Relaxed point defects in AgZn3GaS5 (P1)

Each is one defect in a periodic cell, named by the atoms that it adds and removes. Nearby atoms may have rearranged, and its site needn't be the most stable one. Unless it was free, the lattice is the bulk crystal's, which may come from another functional.

Sb in place of one S atom (Ag8Ga8S39SbZn24, charge +1), loosely relaxed in r2SCAN:
80
Lattice="6.336 -3.3391 9.6362 -6.3419 -3.338 9.6397 -0.0105 -13.3333 0.0062" pbc="T T T"
Ag -0.025 -6.7 0.097
Zn -0.004 -3.16 1.786
Zn -0.012 -10.034 1.99
S 0.924 -1.084 1.973
S 0.956 -7.906 2.634
S -2.345 -13.568 3.845
S 0.602 -11.313 3.831
Zn -0.428 -6.194 3.776
S 0.645 -4.232 3.787
Zn -0.019 -13.523 3.875
Sb 0.947 -7.812 5.304
Ga -0.051 -10.192 5.7
Zn 3.478 -7.801 5.749
Zn -3.143 -14.511 5.815
S 0.835 -14.51 5.835
Zn 3.225 -14.503 5.801
Zn -3.096 -7.914 5.796
Ga 0.004 -3.306 5.778
S -2.328 -10.078 5.961
S -2.262 -3.338 5.962
S 0.84 -11.189 7.544
S 0.913 -4.462 7.512
S -2.338 -13.379 7.685
S 3.982 -13.353 7.678
Zn 3.183 -11.16 7.741
S -2.388 -6.685 7.675
S 4.055 -6.672 7.683
Zn -0.003 -13.347 7.763
Zn -3.169 -11.216 7.796
Zn -3.178 -4.473 7.781
Zn 3.278 -4.481 7.779
Zn -0.164 -6.374 8.023
Zn -3.203 -14.396 9.614
Zn 3.117 -14.401 9.602
Ag -0.12 -10.035 9.593
Zn -3.222 -7.743 9.628
S 0.825 -7.668 9.571
Zn 3.14 -7.743 9.554
Ag -0.01 -3.338 9.62
S -2.531 -16.654 9.703
S 3.799 -16.648 9.718
S 0.826 -14.303 9.664
S -5.49 -14.195 9.686
S 3.804 -10.006 9.698
S -5.508 -7.681 9.66
S -2.642 -10.025 9.752
S -2.306 -6.59 11.419
S 4.009 -6.591 11.383
S -2.344 -13.293 11.488
S 4.004 -13.271 11.45
Ga 3.102 -11.198 11.507
Zn 0.028 -6.661 11.52
Zn -0.008 -13.345 11.578
Ga -3.139 -4.481 11.57
Ga 3.164 -4.493 11.563
Ga -3.075 -11.162 11.682
S 0.844 -11.183 11.653
S 0.888 -4.51 11.683
S 3.757 -10.143 13.43
S -2.319 -16.872 13.485
S 0.628 -14.52 13.518
Ag 3.13 -14.513 13.476
S -2.155 -10.097 13.452
Zn 0.163 -10.069 13.539
Ag -3.184 -7.78 13.487
S 0.639 -7.786 13.49
Ag 3.135 -7.646 13.483
Zn 0.011 -16.775 13.551
Ag -3.234 -14.485 13.557
Ga 0.045 -13.444 15.439
Ga 0.011 -6.729 15.408
S 0.814 -17.889 15.485
S 0.862 -11.256 15.471
S -2.217 -13.353 15.585
S -2.264 -6.67 15.571
S 0.839 -7.86 17.194
S 0.838 -14.532 17.264
Zn -0.033 -16.694 17.385
Zn 0.042 -10.052 17.375
Ag -0.032 -19.898 19.22

Sb in place of one S atom (Ag8Ga8S39SbZn24, charge +3), loosely relaxed in r2SCAN:
80
Lattice="6.336 -3.3391 9.6362 -6.3419 -3.338 9.6397 -0.0105 -13.3333 0.0062" pbc="T T T"
Ag -0.04 -6.698 0.118
Zn -0.051 -9.972 1.844
Zn 0.009 -3.163 1.796
S 0.91 -1.064 1.998
S 0.901 -7.869 2.183
Zn -0.207 -6.348 3.389
S -2.341 -13.52 3.818
Zn -0.019 -13.388 3.844
S 0.574 -11.121 3.828
S -2.369 -6.836 3.812
S 0.662 -4.315 3.764
Ga -0.39 -10.256 5.643
Ga -0.031 -3.31 5.688
Zn -3.163 -14.49 5.755
S 0.816 -14.48 5.775
Zn 3.221 -14.481 5.754
Zn -3.105 -7.824 5.784
S -2.558 -10.079 5.921
Zn 3.619 -7.865 5.912
S -2.277 -3.306 5.92
Sb 1.137 -8.499 6.89
S 0.975 -4.472 7.367
S 0.999 -10.98 7.469
S -2.395 -13.345 7.648
Zn -0.148 -13.665 7.736
S 4 -13.405 7.652
S -2.446 -6.627 7.693
S 4.157 -6.579 7.714
Zn 3.338 -4.409 7.748
Zn 3.423 -11.2 7.755
Zn -3.207 -4.396 7.752
Zn -3.247 -11.184 7.858
Zn -0.362 -6.019 8.246
S 0.872 -7.677 9.263
Ag 0.01 -3.409 9.467
Ag 6.275 -16.623 9.583
Zn -3.229 -14.39 9.6
Zn 3.113 -14.392 9.575
S -5.509 -14.28 9.625
S 0.816 -14.308 9.636
S -5.516 -7.661 9.647
Zn -3.249 -7.748 9.616
Zn 3.269 -7.666 9.563
S -2.504 -16.633 9.683
S 3.778 -16.631 9.716
Ag -0.123 -10.159 9.656
S -2.576 -9.987 9.735
S 3.765 -9.96 9.69
S -2.36 -13.266 11.443
S 3.976 -13.237 11.399
S -2.336 -6.577 11.407
S 4.003 -6.585 11.442
Zn -0.041 -13.326 11.538
Ga 3.123 -11.154 11.544
Ga -3.161 -4.443 11.545
Ga -3.159 -11.163 11.619
S 0.877 -4.506 11.602
Ga 3.177 -4.483 11.556
S 0.854 -11.178 11.689
Zn -0.111 -6.536 11.818
S -2.345 -16.833 13.447
Ag 3.09 -14.513 13.355
Zn -0.017 -16.742 13.488
Ag -3.251 -14.46 13.488
S 0.614 -14.511 13.452
S -2.353 -10.18 13.525
Zn -0.017 -10.11 13.532
S 0.639 -7.856 13.501
Ag -3.175 -7.792 13.475
Ag 3.136 -7.761 13.493
S 0.809 -17.874 15.394
Ga 0.114 -13.443 15.391
S 0.854 -11.223 15.431
Ga 0.007 -6.706 15.39
S -2.156 -13.413 15.523
S -2.263 -6.637 15.517
S 0.788 -14.536 17.248
S 0.842 -7.808 17.17
Zn -0.005 -16.731 17.335
Zn 0.135 -10.007 17.359

Sb in place of one S atom (Ag8Ga8S39SbZn24, atomic moments summing to 0.6 μB), loosely relaxed in r2SCAN:
80
Lattice="6.336 -3.3391 9.6362 -6.3419 -3.338 9.6397 -0.0105 -13.3333 0.0062" pbc="T T T"
Zn -0.001 -3.232 1.834
Zn 0.007 -9.971 1.913
S 0.903 -1.123 2.015
S 0.89 -7.809 2.111
Zn -0.155 -6.519 3.747
S -2.349 -13.538 3.838
S 0.586 -11.218 3.822
S -2.436 -6.815 3.793
S 0.619 -4.354 3.805
Zn -0.014 -13.447 3.878
Zn -3.136 -14.502 5.806
S 0.824 -14.537 5.804
Zn 3.211 -14.496 5.789
Ga -0.043 -10.148 5.752
Zn -3.089 -7.878 5.783
Sb 0.892 -7.765 5.76
Zn 3.424 -7.818 5.794
Ga -0.001 -3.357 5.759
S -2.34 -10.063 5.933
S -2.275 -3.329 5.939
S 0.832 -11.262 7.542
S 0.866 -4.41 7.572
S -2.351 -13.371 7.681
Zn -0.015 -13.401 7.742
S 3.983 -13.353 7.665
Zn 3.168 -11.159 7.731
S -2.415 -6.668 7.687
S 4.077 -6.643 7.7
Zn -3.155 -11.181 7.779
Zn -3.163 -4.464 7.763
Zn 3.221 -4.476 7.762
Zn -0.119 -6.484 7.86
Ag 6.285 -16.635 9.607
Zn -3.224 -14.389 9.606
Zn 3.119 -14.389 9.594
S -5.515 -14.273 9.64
Ag -0.029 -9.994 9.568
Ag 6.298 -10.041 9.643
S -5.515 -7.659 9.642
Zn -3.229 -7.741 9.619
Zn 3.13 -7.717 9.562
S 0.824 -7.61 9.61
S -2.558 -16.648 9.706
Ag -0.056 -16.648 9.68
S 3.778 -16.646 9.711
S 0.828 -14.301 9.662
S -2.551 -9.991 9.701
S 3.778 -9.983 9.669
S 4.008 -13.244 11.42
S -2.324 -6.594 11.434
S 4.006 -6.593 11.41
S -2.35 -13.259 11.45
Zn -0.015 -13.302 11.546
Ga 3.134 -11.154 11.525
Zn 0.007 -6.645 11.539
Ga -3.149 -11.137 11.589
Ga -3.159 -4.487 11.568
Ga 3.166 -4.493 11.565
S 0.863 -11.156 11.66
S 0.886 -4.501 11.705
Ag 3.131 -14.474 13.446
S -2.24 -10.153 13.439
S -2.341 -16.848 13.473
Zn -0.005 -16.739 13.546
S 0.621 -14.492 13.483
Ag -3.246 -14.444 13.52
Zn 0.08 -10.074 13.527
Ag -3.212 -7.808 13.489
S 0.621 -7.798 13.494
Ag 3.124 -7.728 13.482
Ga 0.041 -13.426 15.41
Ga -0.005 -6.718 15.398
S 0.814 -17.881 15.458
S 0.85 -11.235 15.451
S -2.218 -13.358 15.573
S -2.283 -6.664 15.563
S 0.851 -14.539 17.206
S 0.849 -7.83 17.177
Zn -0.026 -16.693 17.366
Zn 0.054 -10.013 17.368

Sb in place of one S atom (Ag8Ga8S39SbZn24, charge +2, atomic moments summing to 0.6 μB), loosely relaxed in r2SCAN:
80
Lattice="6.336 -3.3391 9.6362 -6.3419 -3.338 9.6397 -0.0105 -13.3333 0.0062" pbc="T T T"
Ag -0.019 -6.734 0.097
Zn -0.02 -10.021 1.828
Zn 0.026 -3.26 1.846
S 0.916 -1.156 2.011
S 0.924 -7.906 2.161
Zn -0.209 -6.474 3.458
S 0.596 -11.28 3.735
S -2.363 -13.547 3.846
Zn -0.054 -13.51 3.839
S -2.399 -6.844 3.819
S 0.672 -4.434 3.834
Ga -0.367 -10.246 5.44
S 0.808 -14.563 5.791
Zn -3.193 -14.54 5.77
Zn 3.223 -14.487 5.784
Zn -3.117 -7.84 5.81
Zn 3.584 -7.793 5.818
Ga -0.022 -3.413 5.751
S -2.524 -10.091 5.893
S -2.279 -3.348 5.935
Sb 1.002 -8.162 6.157
S 0.968 -10.435 7.369
S 3.927 -13.287 7.642
S 0.88 -4.473 7.55
Zn -0.213 -13.864 7.745
S -2.413 -13.383 7.655
Zn 3.289 -11.054 7.729
S -2.389 -6.676 7.699
S 4.105 -6.635 7.735
Zn -3.194 -11.185 7.836
Zn -3.161 -4.46 7.776
Zn 3.252 -4.473 7.772
Zn -0.139 -6.461 8.033
Ag -0.008 -16.561 9.614
Zn -3.276 -14.412 9.607
Zn 3.154 -14.377 9.563
S -5.555 -14.302 9.574
Zn -3.222 -7.745 9.64
Zn 3.17 -7.678 9.622
Ag 6.287 -3.343 9.616
S -2.528 -16.64 9.705
S 3.774 -16.629 9.707
S 0.855 -14.183 9.651
S -2.545 -10.002 9.718
Ag -0.052 -9.965 9.681
S 3.799 -9.951 9.711
S -5.5 -7.696 9.659
S 0.866 -7.577 9.716
S -2.364 -13.283 11.436
S 4.002 -13.25 11.413
S -2.303 -6.586 11.431
Ga 3.136 -11.162 11.531
S 4.036 -6.569 11.458
Zn -0.05 -13.288 11.581
Ga -3.123 -11.162 11.602
Zn 0.021 -6.578 11.607
Ga -3.146 -4.487 11.563
Ga 3.156 -4.478 11.559
S 0.87 -11.157 11.673
S 0.877 -4.435 11.675
Ag 3.077 -14.537 13.35
S -2.362 -16.843 13.471
Zn -0.032 -16.733 13.534
Ag -3.231 -14.454 13.517
S 0.597 -14.489 13.479
S -2.271 -10.134 13.453
Zn 0.065 -10.046 13.52
Ag -3.15 -7.759 13.493
S 0.622 -7.787 13.514
Ag 3.116 -7.756 13.476
S 0.782 -17.871 15.441
Ga 0.103 -13.395 15.403
S 0.854 -11.194 15.444
Ga -0.002 -6.719 15.421
S -2.159 -13.342 15.518
S -2.278 -6.645 15.585
S 0.827 -14.519 17.227
S 0.861 -7.837 17.193
Zn -0.064 -16.666 17.326
Zn 0.088 -10.018 17.401
